Relaxed structures: Fm-3m SrO(100) on C2/c Y2MoO6(010)

6 cells of SrO(100) on 1 of Y2MoO6(010), with [001] along [001]; the film is strained by +3.8% and +0.1% in the plane and −0.8% along its normal. The learned potential PET-MAD placed the film on the substrate, for up to three pairs of terminations. DFT then relaxed up to 6 Å on each side of the interface, with the rest of the substrate held and the rest of the film rigid, and the same atoms of each slab alone.

The interface (16 Mo, 138 O, 42 Sr and 32 Y atoms), relaxed in r2SCAN+rVV10:
228
Lattice="5.3349 0 0 0.2295 15.4876 0 0 0 51.84" pbc="T T F"
O 2.655 1.366 6.656
O 3.098 6.318 6.661
O 5.146 9.162 6.66
O 0.233 14.112 6.658
O 5.03 4.219 6.885
O 3.21 11.257 6.889
Y 4.002 -0.001 7.566
Y 1.408 2.579 7.702
Y 1.492 12.906 7.702
Mo 3.98 5.308 7.793
Mo 4.264 10.169 7.792
Y 1.456 7.74 7.935
O 2.839 4.1 8.564
O 5.406 11.378 8.56
O 5.296 6.224 8.678
O 2.955 9.25 8.683
O 0.094 1.167 8.806
O 2.806 14.321 8.808
O 2.697 6.583 9.277
O 0.216 8.896 9.278
O 2.828 1.614 9.464
O 5.408 13.868 9.464
O 0.17 3.559 9.627
O 2.731 11.927 9.625
Y 1.333 0 10.317
Mo 4.236 2.438 10.271
Mo 3.996 13.052 10.273
Y 1.63 5.154 10.568
Y 4.116 7.745 10.619
Y 1.266 10.335 10.568
O 3.411 3.648 11.289
O 4.821 11.84 11.289
O 4.881 1.24 11.426
O 3.35 14.248 11.428
O 0.159 6.322 11.625
O 2.737 9.167 11.626
O 2.831 6.325 12.046
O 5.401 9.163 12.046
O 2.194 1.238 12.187
O 0.703 14.25 12.187
O 0.738 3.647 12.403
O 2.159 11.84 12.403
Y 1.448 7.744 13.027
Y 4.282 5.131 13.119
Y 3.95 10.356 13.119
Y 4.001 0 13.329
Mo 1.553 2.388 13.399
Mo 1.344 13.099 13.399
O 2.78 3.549 14.093
O 5.452 11.939 14.093
O 0.153 1.635 14.265
O 2.744 13.852 14.265
O 5.384 6.614 14.438
O 2.848 8.874 14.438
O 2.733 1.13 14.742
O 5.499 14.358 14.742
O 2.629 6.108 14.915
O 0.268 9.379 14.915
O 5.337 4.195 15.087
O 2.895 11.293 15.087
Mo 1.23 5.355 15.781
Mo 1.668 10.132 15.781
Y 4.116 7.744 15.851
Y 3.835 2.612 16.061
Y 4.397 12.875 16.061
Y 1.334 0 16.153
O 2.045 4.096 16.776
O 0.852 11.391 16.776
O 0.588 6.506 16.993
O 2.309 8.982 16.993
O 5.286 1.419 17.134
O 2.946 14.069 17.134
O 2.619 1.419 17.536
O 0.278 14.069 17.536
O 3.255 6.506 17.677
O 4.976 8.982 17.677
O 4.712 4.096 17.894
O 3.52 11.391 17.894
Y 4.001 0 18.517
Y 1.167 2.612 18.61
Y 1.73 12.875 18.61
Y 1.448 7.744 18.819
Mo 3.897 5.355 18.889
Mo 4.335 10.132 18.889
O 2.67 4.195 19.583
O 0.227 11.293 19.583
O 5.296 6.108 19.756
O 2.936 9.379 19.756
O 0.066 1.13 19.928
O 2.832 14.358 19.928
O 2.717 6.614 20.233
O 0.18 8.874 20.233
O 2.821 1.635 20.405
O 5.411 13.852 20.405
O 0.113 3.549 20.577
O 2.785 11.939 20.577
Y 1.334 0 21.341
Mo 4.22 2.388 21.272
Mo 4.012 13.099 21.272
Y 1.615 5.131 21.551
Y 4.116 7.744 21.643
Y 1.282 10.356 21.551
O 3.405 3.647 22.267
O 4.827 11.84 22.267
O 4.862 1.238 22.483
O 3.37 14.25 22.483
O 0.165 6.331 22.6
O 2.734 9.161 22.61
O 2.838 6.318 23.009
O 5.397 9.184 23.057
O 2.215 1.258 23.197
O 0.697 14.257 23.241
O 0.75 3.682 23.413
O 2.167 11.837 23.394
Y 1.443 7.718 23.979
Y 4.261 5.093 24.072
Y 3.94 10.406 24.075
Y 3.992 0.007 24.386
Mo 1.547 2.392 24.414
Mo 1.375 13.1 24.414
O 0.059 1.649 25.133
O 2.691 3.652 25.148
O 5.477 11.918 25.062
O 2.856 13.825 25.209
O 5.3 6.617 25.329
O 2.737 9.011 25.376
O 2.648 1.245 25.724
O 2.538 6.348 25.831
O 0.37 14.274 25.843
O 0.167 9.336 26.079
O 2.909 11.403 26.125
O 5.316 4.19 26.189
Mo 1.229 5.389 26.705
Y 4.054 7.745 26.724
Mo 1.652 10.203 26.72
Y 4.272 12.998 27.045
Y 3.962 2.509 27.129
Y 1.37 0.048 27.246
O 3.748 15.054 27.546
O 0.765 11.478 27.639
O 0.562 1.908 27.725
O 2.369 4.483 27.727
O 0.393 6.455 27.861
O 2.448 9.196 27.942
O 3.994 12.67 29.364
O 3.73 2.514 29.516
O 1.375 15.1 29.579
Sr 1.236 2.725 29.793
Sr 3.93 5.156 29.839
O 3.912 7.63 29.833
Sr 1.379 12.584 29.826
Sr 4.141 15.379 29.793
Sr 1.289 7.656 29.9
Sr 4.007 10.139 29.869
O 1.087 5.098 30.189
O 1.115 10.154 30.194
Sr 1.4 15.353 32.33
O 1.166 2.382 32.385
Sr 3.857 2.476 32.38
O 3.859 5.009 32.417
Sr 3.938 7.614 32.407
O 3.926 10.241 32.423
O 1.345 12.813 32.379
Sr 4.02 12.764 32.425
O 4.042 15.338 32.365
Sr 1.228 5.06 32.485
O 1.272 7.62 32.469
Sr 1.305 10.174 32.491
Sr 1.183 2.45 34.963
O 3.85 2.45 34.963
O 1.221 5.032 34.963
Sr 3.888 5.032 34.963
Sr 1.259 7.613 34.963
O 3.926 7.613 34.963
O 1.297 10.194 34.963
Sr 3.965 10.194 34.963
Sr 1.336 12.775 34.963
O 4.003 12.775 34.963
O 1.374 15.357 34.963
Sr 4.041 15.357 34.963
O 1.183 2.45 37.518
Sr 3.85 2.45 37.518
Sr 1.221 5.032 37.518
O 3.888 5.032 37.518
O 1.259 7.613 37.518
Sr 3.926 7.613 37.518
Sr 1.297 10.194 37.518
O 3.965 10.194 37.518
O 1.336 12.775 37.518
Sr 4.003 12.775 37.518
Sr 1.374 15.357 37.518
O 4.041 15.357 37.518
Sr 1.183 2.45 40.074
O 3.85 2.45 40.074
O 1.221 5.032 40.074
Sr 3.888 5.032 40.074
Sr 1.259 7.613 40.074
O 3.926 7.613 40.074
O 1.297 10.194 40.074
Sr 3.965 10.194 40.074
Sr 1.336 12.775 40.074
O 4.003 12.775 40.074
O 1.374 15.357 40.074
Sr 4.041 15.357 40.074
O 1.176 2.449 42.633
Sr 3.853 2.451 42.63
Sr 1.224 5.032 42.63
O 3.882 5.03 42.633
O 1.253 7.611 42.633
Sr 3.93 7.613 42.63
Sr 1.301 10.195 42.63
O 3.959 10.192 42.633
O 1.329 12.774 42.633
Sr 4.006 12.776 42.63
Sr 1.377 15.357 42.63
O 4.035 15.355 42.633
Sr 1.181 2.448 45.149
O 3.848 2.442 45.089
O 1.219 5.024 45.089
Sr 3.886 5.029 45.149
Sr 1.257 7.611 45.149
O 3.925 7.605 45.089
O 1.296 10.186 45.089
Sr 3.963 10.192 45.149
Sr 1.334 12.773 45.149
O 4.001 12.767 45.089
O 1.372 15.349 45.089
Sr 4.04 15.354 45.149

The strained slab of Fm-3m SrO(100) alone (42 O and 42 Sr atoms), relaxed in r2SCAN+rVV10:
84
Lattice="5.3349 0 0 0.2295 15.4876 0 0 0 28.8" pbc="T T F"
Sr 1.169 2.454 6.78
O 3.837 2.452 6.834
O 1.208 5.033 6.834
Sr 3.875 5.035 6.78
Sr 1.245 7.617 6.78
O 3.913 7.614 6.834
O 1.284 10.195 6.834
Sr 3.951 10.198 6.78
Sr 1.322 12.779 6.78
O 3.99 12.777 6.834
O 1.361 15.358 6.834
Sr 4.027 15.361 6.78
O 1.169 2.454 9.273
Sr 3.837 2.455 9.298
Sr 1.208 5.036 9.298
O 3.874 5.035 9.273
O 1.245 7.617 9.273
Sr 3.913 7.617 9.298
Sr 1.284 10.198 9.298
O 3.951 10.198 9.273
O 1.322 12.779 9.273
Sr 3.99 12.78 9.298
Sr 1.361 15.361 9.298
O 4.027 15.36 9.273
Sr 1.17 2.455 11.845
O 3.837 2.455 11.845
O 1.208 5.037 11.845
Sr 3.876 5.037 11.845
Sr 1.246 7.618 11.845
O 3.914 7.618 11.845
O 1.285 10.199 11.845
Sr 3.952 10.199 11.845
Sr 1.323 12.78 11.845
O 3.99 12.78 11.845
O 1.361 15.362 11.845
Sr 4.029 15.362 11.845
O 1.17 2.455 14.4
Sr 3.837 2.455 14.4
Sr 1.208 5.037 14.4
O 3.876 5.037 14.4
O 1.246 7.618 14.4
Sr 3.914 7.618 14.4
Sr 1.285 10.199 14.4
O 3.952 10.199 14.4
O 1.323 12.78 14.4
Sr 3.99 12.78 14.4
Sr 1.361 15.362 14.4
O 4.029 15.362 14.4
Sr 1.17 2.455 16.955
O 3.837 2.455 16.955
O 1.208 5.037 16.955
Sr 3.876 5.037 16.955
Sr 1.246 7.618 16.955
O 3.914 7.618 16.955
O 1.285 10.199 16.955
Sr 3.952 10.199 16.955
Sr 1.323 12.78 16.955
O 3.99 12.78 16.955
O 1.361 15.362 16.955
Sr 4.029 15.362 16.955
O 1.164 2.453 19.515
Sr 3.841 2.456 19.512
Sr 1.211 5.037 19.512
O 3.869 5.035 19.515
O 1.24 7.616 19.515
Sr 3.917 7.618 19.512
Sr 1.288 10.2 19.512
O 3.946 10.197 19.515
O 1.317 12.778 19.515
Sr 3.994 12.781 19.512
Sr 1.364 15.362 19.512
O 4.022 15.36 19.515
O 3.836 2.447 21.971
Sr 1.168 2.453 22.031
O 1.206 5.029 21.971
Sr 3.874 5.034 22.031
Sr 1.245 7.615 22.031
O 3.912 7.61 21.971
O 1.283 10.191 21.971
Sr 3.95 10.197 22.031
Sr 1.321 12.778 22.031
O 3.989 12.772 21.971
O 1.359 15.354 21.971
Sr 4.027 15.359 22.031

The interface (16 Mo, 138 O, 42 Sr and 32 Y atoms), relaxed in r2SCAN+rVV10:
228
Lattice="5.3349 0 0 0.2295 15.4876 0 0 0 51.84" pbc="T T F"
O 4.602 1.832 6.566
O 2.706 6.643 6.683
O 5.028 9.293 6.741
O 0.609 14.278 6.69
O 4.788 4.743 6.823
O 3.155 11.379 6.932
Y 0.664 2.935 7.533
Y 4.351 0.043 7.627
Mo 3.601 5.619 7.803
Y 1.6 12.899 7.807
Mo 4.153 10.276 7.901
Y 1.2 7.891 7.98
O 2.533 4.261 8.369
O 5.278 11.563 8.612
O 4.951 6.499 8.741
O 2.761 9.375 8.697
O 2.963 14.338 8.828
O 0.271 1.272 9.022
O 2.461 6.679 9.334
O 5.337 9.118 9.339
O 2.972 1.607 9.451
O 5.309 3.725 9.546
O 5.512 13.968 9.502
O 2.746 11.96 9.694
Mo 4.267 2.417 10.339
Mo 4.069 13.094 10.256
Y 1.433 0.011 10.384
Y 1.59 5.123 10.621
Y 1.263 10.387 10.638
Y 4.075 7.745 10.666
O 3.381 3.644 11.309
O 4.848 11.877 11.312
O 4.901 1.254 11.541
O 3.409 14.244 11.453
O 0.148 6.322 11.661
O 2.721 9.179 11.67
O 2.831 6.325 12.083
O 5.401 9.163 12.083
O 2.194 1.238 12.224
O 0.703 14.25 12.224
O 0.738 3.647 12.441
O 2.159 11.84 12.441
Y 1.448 7.744 13.064
Y 4.282 5.131 13.157
Y 3.95 10.356 13.157
Y 4.001 0 13.366
Mo 1.553 2.388 13.436
Mo 1.344 13.099 13.436
O 2.78 3.549 14.13
O 5.452 11.939 14.13
O 0.153 1.635 14.303
O 2.744 13.852 14.303
O 5.384 6.614 14.475
O 2.848 8.874 14.475
O 2.733 1.13 14.78
O 5.499 14.358 14.78
O 2.629 6.108 14.952
O 0.268 9.379 14.952
O 5.337 4.195 15.124
O 2.895 11.293 15.124
Mo 1.23 5.355 15.819
Mo 1.668 10.132 15.819
Y 4.116 7.744 15.889
Y 3.835 2.612 16.098
Y 4.397 12.875 16.098
Y 1.334 0 16.19
O 2.045 4.096 16.814
O 0.852 11.391 16.814
O 0.588 6.506 17.031
O 2.309 8.982 17.031
O 5.286 1.419 17.172
O 2.946 14.069 17.172
O 2.619 1.419 17.573
O 0.278 14.069 17.573
O 3.255 6.506 17.714
O 4.976 8.982 17.714
O 4.712 4.096 17.931
O 3.52 11.391 17.931
Y 4.001 0 18.555
Y 1.167 2.612 18.647
Y 1.73 12.875 18.647
Mo 3.897 5.355 18.926
Y 1.448 7.744 18.856
Mo 4.335 10.132 18.926
O 2.67 4.195 19.62
O 0.227 11.293 19.62
O 5.296 6.108 19.793
O 2.936 9.379 19.793
O 0.066 1.13 19.965
O 2.832 14.358 19.965
O 2.717 6.614 20.27
O 0.18 8.874 20.27
O 2.821 1.635 20.442
O 5.411 13.852 20.442
O 0.113 3.549 20.615
O 2.785 11.939 20.615
Mo 4.22 2.388 21.309
Mo 4.012 13.099 21.309
Y 1.334 0 21.379
Y 1.615 5.131 21.588
Y 1.282 10.356 21.588
Y 4.116 7.744 21.68
O 3.405 3.647 22.304
O 4.827 11.84 22.304
O 4.862 1.238 22.521
O 3.37 14.25 22.521
O 0.162 6.327 22.646
O 2.725 9.152 22.648
O 2.836 6.317 23.036
O 5.38 9.191 23.086
O 2.186 1.275 23.176
O 0.725 14.233 23.284
O 0.725 3.668 23.501
O 2.17 11.831 23.451
Y 1.431 7.729 24.003
Y 4.244 5.094 24.111
Y 3.942 10.42 24.119
Y 4.293 15.485 24.397
Mo 1.579 2.372 24.456
Mo 1.399 13.098 24.482
O 5.49 11.901 25.128
O 2.677 3.697 25.208
O 2.889 13.855 25.225
O 0.195 1.584 25.3
O 5.221 6.641 25.378
O 2.658 9.103 25.4
O 2.804 1.259 25.622
O 2.421 6.462 25.803
O 0.388 14.265 25.89
O 5.409 9.37 26.093
O 2.81 11.49 26.219
O 5.297 4.239 26.363
Y 3.938 7.807 26.744
Mo 1.548 10.259 26.748
Mo 1.122 5.543 26.77
Y 4.25 13.042 27.095
Y 1.411 0.158 27.238
Y 3.534 2.729 27.215
O 3.718 15.085 27.578
O 1.548 2.176 27.725
O 0.631 11.463 27.735
O 2.412 4.818 27.783
O 0.277 6.61 27.923
O 2.346 9.236 27.963
O 3.942 12.781 29.448
O 3.935 2.657 29.527
O 1.265 15.236 29.535
Sr 4.066 15.452 29.831
Sr 1.151 2.835 29.883
Sr 3.918 5.297 29.908
Sr 3.971 10.244 29.913
Sr 1.332 12.69 29.864
Sr 1.261 7.771 29.966
O 3.873 7.763 29.963
O 1.093 5.217 30.257
O 1.121 10.279 30.263
O 1.315 12.943 32.432
Sr 1.357 15.466 32.414
O 4.009 15.457 32.416
O 1.175 2.486 32.464
Sr 3.831 2.595 32.459
O 3.845 5.114 32.496
O 1.241 7.739 32.545
Sr 3.911 7.739 32.482
O 3.907 10.363 32.493
Sr 3.985 12.87 32.475
Sr 1.208 5.187 32.554
Sr 1.277 10.29 32.556
Sr 1.157 2.568 35.033
O 3.824 2.568 35.033
O 1.195 5.149 35.033
Sr 3.862 5.149 35.033
Sr 1.233 7.73 35.033
O 3.9 7.73 35.033
O 1.271 10.311 35.033
Sr 3.939 10.311 35.033
Sr 1.31 12.893 35.033
O 3.977 12.893 35.033
O 1.348 15.474 35.033
Sr 4.015 15.474 35.033
O 1.157 2.568 37.588
Sr 3.824 2.568 37.588
Sr 1.195 5.149 37.588
O 3.862 5.149 37.588
O 1.233 7.73 37.588
Sr 3.9 7.73 37.588
Sr 1.271 10.311 37.588
O 3.939 10.311 37.588
O 1.31 12.893 37.588
Sr 3.977 12.893 37.588
Sr 1.348 15.474 37.588
O 4.015 15.474 37.588
Sr 1.157 2.568 40.143
O 3.824 2.568 40.143
O 1.195 5.149 40.143
Sr 3.862 5.149 40.143
Sr 1.233 7.73 40.143
O 3.9 7.73 40.143
O 1.271 10.311 40.143
Sr 3.939 10.311 40.143
Sr 1.31 12.893 40.143
O 3.977 12.893 40.143
O 1.348 15.474 40.143
Sr 4.015 15.474 40.143
O 1.15 2.566 42.703
Sr 3.827 2.568 42.7
Sr 1.198 5.149 42.7
O 3.856 5.147 42.703
O 1.227 7.728 42.703
Sr 3.904 7.731 42.7
Sr 1.274 10.312 42.7
O 3.933 10.309 42.703
O 1.303 12.891 42.703
Sr 3.98 12.893 42.7
Sr 1.351 15.474 42.7
O 4.009 15.472 42.703
Sr 1.155 2.565 45.219
O 3.822 2.56 45.159
O 1.193 5.141 45.159
Sr 3.861 5.147 45.219
Sr 1.231 7.728 45.219
O 3.899 7.722 45.159
O 1.27 10.303 45.159
Sr 3.937 10.309 45.219
Sr 1.308 12.89 45.219
O 3.975 12.885 45.159
O 1.346 15.466 45.159
Sr 4.013 15.472 45.219
